Relaxed point defects in GeCdIn3N5 (P21)

Each is one defect in a periodic cell, named by the atoms that it adds and removes. Nearby atoms may have rearranged, and its site needn't be the most stable one. Unless it was free, the lattice is the bulk crystal's, which may come from another functional.

Cd in place of one In atom (Cd9Ge8In23N40, charge -1), relaxed in r2SCAN:
80
Lattice="7.0126 -5.611 0.0003 7.0126 5.611 0.0003 -1.7536 0 14.8222" pbc="T T T"
In 3.492 -2.825 1.015
In 7.028 -2.806 1.014
N 3.73 -0.672 1.04
N 10.746 -0.671 1.032
In 3.497 2.784 1.018
In 7.026 2.779 1.021
N 6.789 4.942 1.032
N 6.791 -0.69 1.1
N 5.259 -3.749 1.787
N 5.257 1.859 1.803
Cd 1.751 -0.026 1.943
Ge 5.271 -0.018 1.913
Cd 8.754 -0.029 1.935
Ge 12.276 -0.007 1.897
N 8.77 -3.371 2.179
N 8.77 2.244 2.182
N 5.246 -0.532 3.743
N 12.269 -0.534 3.717
Cd 5.25 -2.81 3.851
Cd 5.25 2.794 3.861
Ge 8.76 -2.797 3.966
N 1.73 -0.931 4.019
N 8.751 -0.931 4.025
Ge 8.76 2.812 3.969
N 7.207 -3.451 4.827
In 0.004 0.003 4.844
In 3.471 0.009 4.81
In 7.021 -0.001 4.847
In 10.493 0.007 4.806
N 3.291 2.167 4.846
N 7.21 2.158 4.832
N 10.307 2.166 4.844
N 3.518 -0.627 6.849
In 3.471 -2.778 6.896
In 7.032 -2.775 6.87
N -0.023 -0.62 6.919
N 6.995 -0.618 6.928
N 10.535 -0.623 6.852
In 3.471 2.838 6.896
In 7.036 2.833 6.875
N 5.269 -3.428 7.892
In 1.774 0.033 7.917
In 5.227 0.027 7.946
In 8.791 0.025 7.937
N 5.269 2.185 7.89
N 8.738 -3.427 7.966
In 12.243 0.026 7.952
N 8.741 2.176 7.97
N 1.944 -0.655 9.942
In 5.25 -2.805 9.978
In 8.779 -2.8 10.02
N 5.051 -0.65 9.977
N 8.968 -0.643 9.983
In 5.246 2.795 9.98
In 8.784 2.802 10.024
N 5.058 4.954 9.986
N 3.523 -3.746 10.794
Ge 3.486 -0.012 10.84
N 3.51 1.862 10.784
Ge 10.521 -0.001 10.853
Cd 0.011 -0.024 10.961
Cd 6.992 -0.018 11.002
N 7.007 -3.364 11.102
N 7.007 2.271 11.113
N 3.442 -0.608 12.588
N 10.529 -0.566 12.641
Cd 3.538 -2.829 12.872
Ge 7.034 -2.824 12.925
Cd 3.524 2.758 12.866
Ge 7.008 2.816 12.934
N 7.082 -0.982 13.016
N 0.019 -0.923 13.032
N 5.505 -3.497 13.804
In 1.799 -0.029 13.796
Cd 5.239 -0.005 13.784
In 8.784 -0.022 13.792
In 12.267 -0.032 13.797
N 1.551 2.117 13.801
N 8.55 2.137 13.79
N 5.481 2.228 13.804

Ge in place of one N atom (Cd8Ge9In24N39, charge +1, atomic moments summing to 1.3 μB), relaxed in r2SCAN:
80
Lattice="7.0126 -5.611 0.0003 7.0126 5.611 0.0003 -1.7536 0 14.8222" pbc="T T T"
In 3.497 -2.849 1.016
In 7.065 -2.794 1.019
N 3.7 -0.661 1.007
N 6.715 -0.683 0.971
In 3.39 2.358 0.98
In 6.973 2.84 0.994
N 6.827 4.987 1.027
Ge 10.486 -0.683 1.087
N 5.307 -3.655 1.837
N 5.268 1.826 1.8
Ge 5.234 -0.052 1.902
Cd 1.748 -0.138 2.015
Ge 12.447 0.097 2.055
N 8.694 -3.471 2.235
Cd 8.361 0.171 2.152
N 8.73 2.353 2.18
N 5.283 -0.536 3.72
N 12.394 -0.494 3.835
Cd 5.274 -2.802 3.928
Cd 5.278 2.83 3.85
Ge 8.773 -2.808 3.992
N 8.758 -0.933 4.04
Ge 8.773 2.828 4.013
N 1.774 -0.928 4.086
In 3.52 0.027 4.83
In 10.531 0 4.809
N 10.318 2.149 4.84
N 3.327 2.184 4.828
N 7.218 2.152 4.837
N 7.234 -3.427 4.875
In 7.015 -0.002 4.921
In 0.096 0.033 4.966
N 10.555 -0.632 6.844
In 3.488 -2.78 6.892
In 7.061 -2.777 6.916
N 3.542 -0.634 6.853
In 3.492 2.835 6.891
In 7.055 2.826 6.889
N 0.029 -0.64 6.997
N 7.017 -0.627 6.965
N 5.279 -3.438 7.881
In 5.237 0.032 7.941
In 8.828 0.029 7.926
In 12.264 0.022 7.933
N 5.283 2.179 7.883
In 1.821 0.018 7.962
N 1.765 2.165 7.974
N 8.766 2.172 7.973
In 5.242 -2.813 9.946
In 8.798 -2.812 10.01
N 1.968 -0.658 10.004
N 5.036 -0.664 9.96
N 8.989 -0.654 9.973
In 5.246 2.8 9.953
In 8.792 2.801 10.014
N 5.078 4.95 9.964
N 3.527 -3.752 10.797
Ge 3.515 0.002 10.843
Cd 6.987 -0.013 10.835
Ge 10.552 -0.004 10.803
N 3.532 1.867 10.803
Cd 0.004 -0.017 10.929
N 7 -3.361 11.067
N 7.002 2.257 11.097
N 3.526 -0.572 12.628
N 10.545 -0.577 12.599
Cd 3.554 -2.818 12.838
Ge 6.997 -2.831 12.867
N 6.956 -0.958 12.901
Cd 3.496 2.772 12.86
Ge 6.972 2.816 12.894
N -0.048 -0.938 13.011
In 8.714 0.083 13.446
In 1.763 -0.111 13.724
N 1.512 2.05 13.702
N 8.546 2.207 13.747
N 5.496 -3.46 13.802
In 5.254 -0.01 13.768
In 12.241 0.014 13.792
N 5.475 2.136 13.801

Ge in place of one N atom (Cd8Ge9In24N39, charge +3), loosely relaxed in r2SCAN:
80
Lattice="7.0126 -5.611 0.0003 7.0126 5.611 0.0003 -1.7536 0 14.8222" pbc="T T T"
In 3.494 -2.832 1.004
In 7.028 -2.827 1.01
N 3.707 -0.685 0.997
N 6.791 -0.68 1.032
N 10.74 -0.667 1.006
In 3.498 2.799 0.975
In 7.028 2.803 1.023
N 6.798 4.95 1.035
N 5.258 -3.751 1.788
Ge 5.235 -0.006 1.822
N 5.254 1.861 1.751
Cd 1.772 -0.019 1.907
Cd 8.779 -0.048 1.892
Ge 12.263 -0.008 1.862
N 8.792 -3.366 2.145
N 8.762 2.212 2.163
N 5.206 -0.527 3.641
N 12.214 -0.604 3.672
Cd 5.262 -2.814 3.823
Cd 5.208 2.747 3.804
Ge 8.764 -2.834 3.924
Ge 8.79 2.783 3.928
N 1.797 -0.971 4.017
N 8.723 -0.963 4.041
In -0.007 -0.128 4.634
In 7.005 0.065 4.576
N 7.223 -3.586 4.696
In 3.481 0.045 4.778
In 10.482 -0.03 4.771
N 10.319 2.119 4.796
N 7.215 2.181 4.847
N 3.275 2.183 4.885
Ge 5.592 -1.534 6.576
In 7.299 -3.654 6.785
N 3.848 -0.732 6.832
In 7.039 2.991 6.839
In 3.309 -3.075 6.857
N 10.421 -0.459 6.904
N 0.086 -0.385 6.917
In 3.475 2.955 6.891
N 5.356 -3.19 7.749
N 5.289 2.466 7.935
In 2.074 -0.118 8.044
In 8.585 0.048 8.043
In 12.214 -0.022 7.978
N 1.913 2.066 8.036
N 8.643 2.254 8.034
In 5.528 0.402 8.286
In 5.272 -2.716 9.98
N 9.003 -0.629 10.025
N 12.112 -0.533 10.013
In 8.817 -2.781 10.061
N 2.006 -0.634 10.07
N 5.075 -0.585 10.086
In 8.78 2.84 10.117
In 5.257 2.945 10.108
N 3.557 -3.687 10.757
N 3.553 1.916 10.832
Ge 3.536 0.055 10.949
Ge 10.542 0.067 10.876
Cd 0.046 0.063 10.999
N 7.011 -3.29 11.088
Cd 7.066 0.003 11.066
N 7.004 2.277 11.136
N 10.539 -0.53 12.646
N 3.518 -0.546 12.701
Cd 3.534 -2.81 12.881
Ge 7.011 -2.795 12.928
Cd 3.519 2.813 12.916
N -0.001 -0.929 13.025
Ge 7.016 2.816 12.952
N 7.022 -0.936 13.084
N 5.49 -3.471 13.791
In 1.758 -0.007 13.791
In 5.26 0.005 13.823
In 8.799 0.005 13.789
In 12.272 -0.002 13.803
N 1.535 2.14 13.764
N 8.562 2.149 13.779
N 5.491 2.151 13.813

Ge in place of one N atom (Cd8Ge9In24N39, charge +5), loosely relaxed in r2SCAN:
80
Lattice="7.0126 -5.611 0.0003 7.0126 5.611 0.0003 -1.7536 0 14.8222" pbc="T T T"
N 3.515 -0.755 0.935
In 6.975 -2.852 1.034
N 10.865 -0.759 0.975
In 3.489 2.72 0.976
In 10.402 2.688 1.03
In 6.99 2.862 0.96
N 6.72 -0.673 1.091
N 6.827 4.979 1.054
Cd 8.927 -0.209 1.594
Ge 5.006 -0.117 1.748
N 5.194 -3.746 1.829
N 5.285 1.794 1.836
Ge 12.306 0.006 1.891
Cd 1.702 0.046 2.02
N 8.754 -3.235 2.234
N 8.595 2.063 2.314
In 6.952 0.656 3.267
N 5.164 -0.488 3.598
N 12.294 -0.561 3.71
Cd 4.941 2.893 3.778
Cd 5.319 -2.705 3.853
Ge 8.694 -2.758 4.039
N 1.74 -0.99 4.067
Ge 8.905 2.783 4.058
N 8.596 -0.808 4.226
In 0.019 -0.024 4.848
In 3.493 0.035 4.832
In 10.6 0.096 4.798
N 7.172 -3.46 4.854
N 3.21 2.201 4.914
N 10.456 2.213 4.88
N 7.509 1.772 5.088
Ge 7.783 -0.031 5.766
N 10.504 -0.584 6.842
In 7.027 -3.026 6.911
In 3.496 -2.748 6.943
N -0.016 -0.609 6.926
N 3.526 -0.607 6.859
In 3.462 2.865 6.955
In 7.031 2.864 6.97
N 5.27 2.189 7.924
N 5.269 -3.392 7.954
N 8.742 -3.406 8.021
In 1.774 0.02 7.987
In 12.266 0.032 7.993
N 8.757 2.212 8.031
In 5.031 0.105 8.113
In 9.062 0.14 8.249
N 1.963 -0.647 10.008
N 5.045 4.94 9.986
In 8.774 -2.856 10.106
In 5.244 -2.833 10.068
N 5.075 -0.686 10.051
N 8.976 -0.705 10.124
In 5.253 2.798 10.051
In 8.779 2.829 10.12
N 3.507 -3.777 10.832
N 3.53 1.839 10.821
Ge 3.503 -0.014 10.899
Ge 10.561 -0.024 10.932
Cd -0.019 -0.035 10.964
Cd 7.003 -0.045 11.052
N 7.002 2.21 11.134
N 6.995 -3.38 11.163
N 3.496 -0.622 12.67
N 10.568 -0.626 12.686
Cd 3.493 -2.878 12.915
Cd 3.508 2.732 12.886
Ge 6.985 2.75 12.935
Ge 6.997 -2.843 12.969
N -0.05 -1.001 13
N 7.008 -0.982 13.132
In 1.702 -0.074 13.695
In 8.82 -0.053 13.731
N 5.469 -3.494 13.843
In 5.218 -0.045 13.798
In 12.283 -0.018 13.804
N 1.528 2.07 13.801
N 5.471 2.088 13.831
N 8.511 2.08 13.819

Ge in place of one N atom (Cd8Ge9In24N39, charge -1), relaxed in r2SCAN:
80
Lattice="7.0126 -5.611 0.0003 7.0126 5.611 0.0003 -1.7536 0 14.8222" pbc="T T T"
In 3.507 -2.802 1.007
In 7.035 -2.793 1.021
N 3.705 -0.658 0.976
N 6.784 -0.647 0.988
N 10.766 -0.647 0.983
In 3.49 2.826 0.997
In 7.034 2.805 1.039
N 6.8 4.951 1.038
N 5.248 1.876 1.743
N 5.268 -3.732 1.761
Ge 5.23 0.004 1.827
Cd 1.762 -0.002 1.947
Cd 8.788 -0.01 1.874
Ge 12.279 0.01 1.888
N 8.779 -3.366 2.132
N 8.79 2.246 2.148
N 5.222 -0.552 3.606
N 12.252 -0.532 3.685
Cd 5.216 2.812 3.833
Cd 5.297 -2.827 3.873
Ge 8.762 -2.826 3.935
N 8.787 -0.955 3.898
Ge 8.807 2.833 3.939
N 1.806 -0.923 3.976
In 7.028 0.074 4.594
N 7.239 -3.584 4.746
N 7.213 2.243 4.733
In 0.025 -0.119 4.81
In 3.526 0.007 4.827
In 10.475 -0.011 4.805
N 3.298 2.165 4.826
N 10.328 2.152 4.825
N 3.455 -0.647 6.85
N 10.588 -0.648 6.829
In 7.041 -3.078 6.858
In 3.557 -2.78 6.878
In 7.032 2.681 6.866
In 3.388 2.84 6.888
N 6.995 4.877 6.884
Ge 6.966 -0.627 6.958
N 5.24 -3.61 7.92
In 1.729 -0.143 7.961
In 12.283 -0.14 7.967
N 1.762 1.996 7.999
N 5.194 2.32 7.952
N 8.815 2.304 8.01
In 9.009 0.148 8.054
In 4.981 0.171 8.104
In 5.235 -2.806 9.917
In 8.786 -2.806 9.969
In 5.233 2.818 10.045
N 1.92 -0.652 10.062
N 4.978 -0.658 10.089
N 9.041 -0.652 10.063
In 8.787 2.812 10.077
N 5.083 4.96 10.058
N 3.536 -3.733 10.84
N 3.493 1.877 10.849
Ge 3.453 0.01 10.928
Cd 7.012 -0.043 10.901
Ge 10.565 0.013 10.919
Cd -0.008 0.043 10.982
N 6.997 -3.294 11.09
N 7 2.242 11.133
N 3.473 -0.545 12.71
N 10.544 -0.544 12.705
Cd 3.525 -2.804 12.883
Ge 7.002 -2.779 12.902
Cd 3.504 2.81 12.89
Ge 7.004 2.81 12.931
N -0.018 -0.932 13.038
N 7.009 -0.912 13.024
N 5.493 -3.453 13.798
In 1.729 0.021 13.789
In 5.244 0.014 13.775
In 8.777 0.015 13.771
In 12.27 0.01 13.831
N 1.515 2.169 13.776
N 5.481 2.157 13.812
N 8.543 2.158 13.786

Ge in place of one N atom (Cd8Ge9In24N39, charge +2, atomic moments summing to 2.1 μB), relaxed in r2SCAN:
80
Lattice="7.0126 -5.611 0.0003 7.0126 5.611 0.0003 -1.7536 0 14.8222" pbc="T T T"
In 3.483 -2.83 1.009
In 7.062 -2.786 1
N 6.723 -0.679 0.973
N 3.702 -0.648 1.004
In 3.405 2.332 0.994
In 6.975 2.827 0.993
N 6.809 4.98 1.015
Ge 10.484 -0.685 1.063
N 5.293 -3.657 1.833
N 5.279 1.824 1.815
Ge 5.238 -0.054 1.91
Cd 1.753 -0.133 2.015
Ge 12.504 0.128 2.075
N 8.688 -3.46 2.224
Cd 8.36 0.176 2.168
N 8.731 2.355 2.18
N 5.272 -0.54 3.723
N 12.361 -0.504 3.813
Cd 5.258 -2.794 3.943
Cd 5.27 2.812 3.867
Ge 8.762 -2.81 3.992
N 8.743 -0.937 4.042
Ge 8.764 2.826 4.015
N 1.757 -0.925 4.077
In 3.509 0.026 4.836
In 10.504 0.005 4.822
N 3.314 2.18 4.827
N 7.211 2.151 4.837
N 10.309 2.152 4.839
N 7.219 -3.44 4.863
In 7.003 -0.003 4.928
In 0.085 0.026 4.97
N 10.549 -0.637 6.846
In 3.481 -2.785 6.899
In 7.053 -2.78 6.913
N 3.534 -0.639 6.855
In 3.488 2.831 6.894
In 7.05 2.817 6.895
N 0.018 -0.647 6.988
N 7.011 -0.632 6.966
N 5.275 -3.44 7.88
In 5.233 0.025 7.944
In 8.821 0.024 7.93
In 12.257 0.022 7.932
N 5.277 2.171 7.883
N 8.769 -3.45 7.968
In 1.812 0.016 7.96
N 8.76 2.166 7.974
In 5.246 -2.818 9.946
In 8.802 -2.813 10.003
N 1.972 -0.66 10.001
N 5.05 -0.667 9.972
N 8.989 -0.656 9.98
In 5.252 2.796 9.951
In 8.794 2.798 10.012
N 5.089 4.948 9.96
N 3.53 -3.754 10.794
Ge 3.52 0.005 10.838
Cd 6.995 -0.017 10.85
Ge 10.562 -0.006 10.792
N 3.534 1.867 10.798
Cd 0.01 -0.011 10.923
N 7.007 -3.347 11.076
N 7.006 2.25 11.101
N 3.537 -0.568 12.626
N 10.561 -0.582 12.589
Cd 3.567 -2.808 12.823
Ge 7.011 -2.837 12.88
Cd 3.501 2.771 12.85
Ge 6.976 2.822 12.891
N 6.985 -0.955 12.957
N -0.038 -0.933 13.009
In 8.753 0.119 13.415
In 1.774 -0.11 13.715
N 1.526 2.056 13.716
N 8.557 2.223 13.747
N 5.5 -3.46 13.8
In 5.252 0.003 13.768
In 12.251 0.017 13.772
N 5.48 2.144 13.801

Ge in place of one N atom (Cd8Ge9In24N39, charge +4, atomic moments summing to 0.6 μB), loosely relaxed in r2SCAN:
80
Lattice="7.0126 -5.611 0.0003 7.0126 5.611 0.0003 -1.7536 0 14.8222" pbc="T T T"
N 3.497 -0.753 0.917
In 6.961 -2.851 1.038
N 10.843 -0.758 0.982
In 3.48 2.717 0.995
In 10.381 2.688 1.044
In 6.982 2.843 0.978
N 6.709 -0.674 1.079
N 6.809 4.969 1.051
Cd 8.917 -0.215 1.662
Ge 4.991 -0.121 1.733
N 5.181 -3.752 1.825
N 5.27 1.788 1.845
Ge 12.292 -0.002 1.903
Cd 1.685 0.042 2.026
N 8.736 -3.23 2.244
N 8.583 2.052 2.329
In 6.916 0.595 3.329
N 5.115 -0.53 3.568
N 12.283 -0.557 3.72
Cd 4.983 2.882 3.826
Cd 5.292 -2.738 3.869
Ge 8.677 -2.758 4.059
N 1.71 -1.003 4.061
Ge 8.86 2.763 4.086
N 8.563 -0.809 4.278
In 3.469 0.02 4.824
N 7.158 -3.465 4.871
In 0.007 -0.018 4.884
In 10.584 0.063 4.851
N 3.207 2.192 4.907
N 10.417 2.189 4.898
N 7.412 1.792 5.08
Ge 7.753 -0.014 5.871
In 6.995 -2.851 6.902
N 0.036 -0.623 6.943
N 3.517 -0.595 6.851
N 10.672 -0.645 6.864
In 3.491 -2.731 6.952
In 3.504 2.825 6.962
In 7.042 2.865 6.998
N 5.298 2.126 7.929
N 5.269 -3.391 7.958
N 8.722 -3.362 7.989
In 5.183 0.004 7.98
In 1.799 0.065 7.973
In 12.347 0.05 8.006
N 8.779 2.218 8.045
In 9.138 0.125 8.156
N 5.084 -0.67 10.001
N 1.969 -0.633 9.995
In 5.257 2.778 10.024
N 5.059 4.934 9.993
In 5.246 -2.816 10.064
In 8.776 -2.828 10.076
N 8.992 -0.676 10.074
In 8.788 2.832 10.111
N 3.518 -3.767 10.842
N 3.523 1.854 10.814
Ge 3.521 -0.002 10.86
Ge 10.563 -0.019 10.917
Cd -0.008 -0.028 10.956
Cd 7.017 -0.041 11.007
N 7.007 2.217 11.135
N 7.005 -3.369 11.158
N 3.505 -0.608 12.643
N 10.555 -0.615 12.68
Cd 3.49 -2.867 12.916
Cd 3.504 2.74 12.877
Ge 6.981 2.757 12.933
Ge 6.998 -2.837 12.964
N -0.053 -0.993 12.998
N 7.006 -0.973 13.103
In 1.708 -0.068 13.679
In 8.809 -0.047 13.738
N 5.471 -3.492 13.844
In 5.222 -0.04 13.789
In 12.273 -0.02 13.802
N 1.526 2.079 13.808
N 5.467 2.096 13.833
N 8.506 2.088 13.825

Ge in place of one Cd atom (Cd7Ge9In24N40, charge +2), loosely relaxed in r2SCAN:
80
Lattice="7.0126 -5.611 0.0003 7.0126 5.611 0.0003 -1.7536 0 14.8222" pbc="T T T"
In 3.499 -2.831 1.005
In 7.044 -2.809 1.02
N 3.848 -0.693 1.011
In 3.476 2.802 1.012
In 7.02 2.783 1.015
N 6.673 4.919 1.009
N 7.069 -0.549 1.168
N 10.464 -0.548 1.172
N 5.262 -3.72 1.786
N 5.254 1.89 1.785
Cd 1.75 -0.039 1.88
Ge 5.315 0.032 1.949
Ge 12.224 0.033 1.949
Ge 8.764 -0.012 2.033
N 8.768 -3.399 2.139
N 8.767 1.946 2.186
N 5.274 -0.524 3.729
N 12.267 -0.524 3.729
N 8.758 -0.829 3.764
Cd 5.25 -2.807 3.882
Ge 8.764 -2.803 3.903
N 1.738 -1.001 3.905
Cd 5.258 2.805 3.882
Ge 8.763 2.741 3.993
N 7.233 -3.418 4.794
In 0.044 -0.002 4.827
In 3.453 0.002 4.782
In 10.515 0.006 4.843
N 7.204 2.144 4.83
N 3.277 2.196 4.804
N 10.317 2.15 4.843
In 7.013 0 4.879
N 10.507 -0.661 6.84
N 3.512 -0.622 6.819
In 3.473 -2.774 6.909
In 7.041 -2.813 6.882
N 7.018 -0.652 6.907
N -0.011 -0.616 6.898
In 3.464 2.798 6.9
In 7.034 2.836 6.888
N 5.266 -3.446 7.883
In 1.781 0.008 7.948
In 5.234 0.01 7.93
In 12.234 0.008 7.939
N 5.27 2.167 7.882
N 8.742 -3.457 7.977
In 8.791 0.021 7.95
N 8.742 2.172 7.971
In 5.249 -2.822 9.968
In 8.784 -2.819 10.022
N 1.966 -0.655 10.006
N 5.063 -0.661 9.977
N 8.969 -0.658 9.992
In 5.244 2.796 9.965
In 8.785 2.799 10.023
N 5.052 4.955 9.994
N 3.52 -3.746 10.81
N 3.525 1.865 10.81
Ge 3.525 0 10.853
Cd 7.012 -0.013 10.942
Ge 10.512 0 10.856
Cd 0 -0.026 10.964
N 7.004 -3.356 11.12
N 7.001 2.275 11.121
N 3.537 -0.555 12.67
N 10.494 -0.556 12.672
Cd 3.508 -2.823 12.851
Ge 7.008 -2.81 12.918
Cd 3.522 2.787 12.852
Ge 7.008 2.816 12.925
N 7.014 -0.943 13.032
N 0.002 -0.925 13.085
N 5.479 -3.452 13.817
In 1.79 0.007 13.78
In 5.283 0.008 13.782
In 8.746 0.008 13.78
In 12.239 0.007 13.783
N 5.49 2.148 13.814
N 1.536 2.162 13.806
N 8.539 2.15 13.801

Ge in place of one In atom (Cd8Ge9In23N40, charge +1), relaxed in r2SCAN:
80
Lattice="7.0126 -5.611 0.0003 7.0126 5.611 0.0003 -1.7536 0 14.8222" pbc="T T T"
In 3.492 -2.822 1.015
In 7.032 -2.822 1.031
N 3.738 -0.665 1.003
N 6.801 -0.666 1.013
N 10.737 -0.673 1.027
In 3.489 2.779 1.014
In 7.035 2.789 1.034
N 6.8 4.943 1.033
N 5.258 -3.75 1.779
N 5.261 1.863 1.782
Ge 5.269 -0.007 1.884
Ge 12.275 -0.009 1.897
Cd 1.766 -0.033 1.974
Cd 8.765 -0.03 1.98
N 8.767 -3.365 2.192
N 8.775 2.248 2.194
N 5.256 -0.553 3.703
N 12.268 -0.531 3.723
Cd 5.248 -2.835 3.848
Cd 5.248 2.799 3.847
Ge 8.754 -2.804 3.986
Ge 8.767 2.805 3.989
N 1.761 -0.934 4.075
N 8.721 -0.932 4.076
In 3.515 0.01 4.821
In 10.491 -0.001 4.827
N 7.201 2.148 4.834
N 3.297 2.155 4.847
N 7.202 -3.448 4.856
In 0.007 -0.004 4.859
In 6.98 0.003 4.861
N 10.313 2.168 4.873
In 3.492 -2.761 6.909
In 6.998 -2.76 6.885
N 10.505 -0.673 6.876
In 3.46 2.788 6.897
In 7.02 2.78 6.877
N 6.997 4.938 6.942
N 3.691 -0.553 6.95
N 6.799 -0.555 7.047
N 5.261 -3.459 7.883
In 1.778 0.027 7.934
Ge 5.209 0.041 7.928
In 8.764 0.033 7.95
In 12.234 0.014 7.948
N 5.253 1.954 7.893
N 8.713 -3.429 7.965
N 8.749 2.186 7.965
N 5.07 -0.57 9.756
In 5.257 -2.786 9.93
In 8.778 -2.795 10.018
N 1.962 -0.653 9.963
N 8.98 -0.643 9.983
In 5.254 2.768 9.973
In 8.792 2.798 10.026
N 5.066 4.92 9.973
N 3.549 -3.737 10.778
Ge 3.512 0.023 10.783
Ge 10.54 -0.002 10.844
N 3.514 1.88 10.788
Cd 7.017 -0.018 10.937
Cd -0.004 -0.011 10.952
N 6.989 -3.329 11.092
N 7.011 2.254 11.104
N 3.563 -0.58 12.564
N 10.534 -0.557 12.639
Cd 3.531 -2.851 12.862
Ge 7.013 -2.816 12.918
Cd 3.524 2.784 12.867
Ge 7.016 2.797 12.922
N 0.019 -0.942 13.021
N 7.02 -0.941 13.001
N 5.495 -3.477 13.806
In 1.806 -0.027 13.759
In 5.262 -0.012 13.785
In 8.788 -0.02 13.791
In 12.276 -0.019 13.802
N 1.541 2.129 13.776
N 5.491 2.14 13.804
N 8.554 2.137 13.784

In in place of one N atom (Cd8Ge8In25N39, charge +2), loosely relaxed in r2SCAN:
80
Lattice="7.0126 -5.611 0.0003 7.0126 5.611 0.0003 -1.7536 0 14.8222" pbc="T T T"
In 3.5 -2.827 0.996
In 7.031 -2.819 1.008
N 3.696 -0.683 0.973
N 6.785 -0.674 1.018
N 10.755 -0.662 0.985
In 3.495 2.81 0.971
In 7.034 2.805 1.03
N 6.807 4.951 1.046
N 5.251 1.869 1.733
N 5.262 -3.75 1.774
Ge 5.219 0 1.796
Cd 1.781 -0.015 1.924
Cd 8.79 -0.034 1.853
Ge 12.265 -0.006 1.864
N 8.791 -3.37 2.133
N 8.778 2.222 2.161
N 5.193 -0.519 3.598
N 12.209 -0.597 3.671
Cd 5.276 -2.809 3.811
Cd 5.203 2.747 3.801
Ge 8.774 -2.828 3.914
N 8.775 -0.954 3.946
Ge 8.822 2.795 3.933
N 1.825 -0.96 4.014
In 7.045 0.09 4.484
In 0.002 -0.155 4.623
N 7.236 -3.602 4.691
In 3.511 0.038 4.822
In 10.477 -0.009 4.793
N 10.343 2.145 4.82
N 7.228 2.203 4.809
N 3.278 2.183 4.874
In 5.963 -1.412 6.535
In 7.284 -3.774 6.809
In 7.052 2.948 6.838
In 3.429 -2.916 6.879
N 3.833 -0.651 6.891
N 10.362 -0.5 6.899
N 0.052 -0.438 6.9
In 3.43 2.945 6.889
N 5.367 -3.362 7.825
N 5.27 2.521 7.937
In 12.153 -0.046 7.979
N 8.713 2.313 8.009
In 2.034 -0.168 8.057
In 8.557 0.106 8.06
N 1.906 2.019 8.052
In 5.334 0.456 8.361
In 5.263 -2.77 9.968
N 9.002 -0.634 10.04
N 12.099 -0.536 10.03
In 8.814 -2.785 10.053
N 1.972 -0.648 10.1
N 5.036 -0.634 10.128
In 8.774 2.821 10.113
In 5.251 2.957 10.124
N 3.54 -3.694 10.796
N 3.549 1.898 10.831
Ge 10.531 0.059 10.889
Ge 3.505 0.033 10.97
Cd 7.044 -0.02 11.041
Cd 0.024 0.066 10.995
N 7.012 -3.289 11.097
N 6.995 2.261 11.14
N 3.499 -0.543 12.728
N 10.537 -0.542 12.66
Cd 3.533 -2.805 12.886
Ge 7.003 -2.791 12.926
Cd 3.515 2.806 12.912
N -0.017 -0.933 13.023
Ge 7.011 2.813 12.95
N 7.014 -0.932 13.083
N 5.488 -3.472 13.794
In 1.732 0.003 13.784
In 5.254 0.011 13.816
In 8.793 0.006 13.775
In 12.265 -0.003 13.814
N 1.528 2.148 13.762
N 8.557 2.149 13.776
N 5.488 2.154 13.818

In in place of one N atom (Cd8Ge8In25N39, charge +4), loosely relaxed in r2SCAN:
80
Lattice="7.0126 -5.611 0.0003 7.0126 5.611 0.0003 -1.7536 0 14.8222" pbc="T T T"
In 6.987 -2.859 1.041
N 3.559 -0.767 0.978
N 10.912 -0.776 0.954
In 3.538 2.698 1.019
In 10.413 2.676 1.041
In 6.996 2.867 0.956
N 6.743 -0.676 1.102
N 6.831 4.984 1.058
Cd 8.989 -0.294 1.648
N 5.209 -3.744 1.837
Ge 5.041 -0.123 1.805
Ge 12.314 0.003 1.922
N 5.312 1.782 1.87
Cd 1.716 0.049 2.008
N 8.768 -3.262 2.211
N 8.628 2.116 2.284
In 7.064 0.687 3.187
N 5.256 -0.483 3.692
N 12.26 -0.523 3.74
Cd 5.266 -2.747 3.881
Cd 5.144 2.875 3.94
Ge 8.717 -2.737 4.008
N 1.749 -0.916 4.058
N 8.594 -0.817 4.124
Ge 8.818 2.849 4.062
In 3.498 0.065 4.839
In 10.486 0.064 4.81
N 7.185 -3.428 4.851
In 0.004 0.009 4.853
N 7.247 2.038 4.92
N 3.236 2.224 4.887
N 10.355 2.205 4.881
In 7.265 -0.189 5.799
In 7.028 -3.033 6.932
In 3.484 -2.751 6.933
N -0.003 -0.57 6.939
N 3.532 -0.604 6.866
N 10.524 -0.615 6.853
In 3.47 2.843 6.943
In 7.023 2.899 6.946
N 5.278 2.179 7.919
N 5.253 -3.414 7.953
N 8.755 -3.414 8.03
In 1.797 0.021 7.995
In 12.253 0.021 7.989
N 8.737 2.187 7.999
In 5.135 0.059 8.06
In 9.029 0.098 8.181
N 1.971 -0.668 10.014
N 5.08 -0.686 10.035
In 5.252 2.786 10.033
N 5.057 4.935 9.993
In 5.25 -2.837 10.059
In 8.779 -2.849 10.105
N 8.975 -0.696 10.106
In 8.78 2.801 10.088
N 3.512 -3.775 10.832
N 3.532 1.832 10.821
Ge 3.515 -0.024 10.891
Ge 10.561 -0.024 10.913
Cd -0.005 -0.045 10.972
Cd 7.004 -0.048 11.046
N 7.004 2.215 11.133
N 7.003 -3.384 11.17
N 3.508 -0.613 12.673
N 10.568 -0.627 12.673
Cd 3.498 -2.87 12.906
Cd 3.507 2.728 12.883
Ge 6.995 2.752 12.935
Ge 7.008 -2.849 12.98
N -0.033 -0.998 13.027
N 7.014 -0.984 13.131
In 1.726 -0.076 13.731
In 8.827 -0.052 13.734
N 5.471 -3.494 13.841
In 5.229 -0.044 13.815
In 12.278 -0.019 13.804
N 1.536 2.069 13.823
N 5.475 2.092 13.823
N 8.521 2.083 13.819
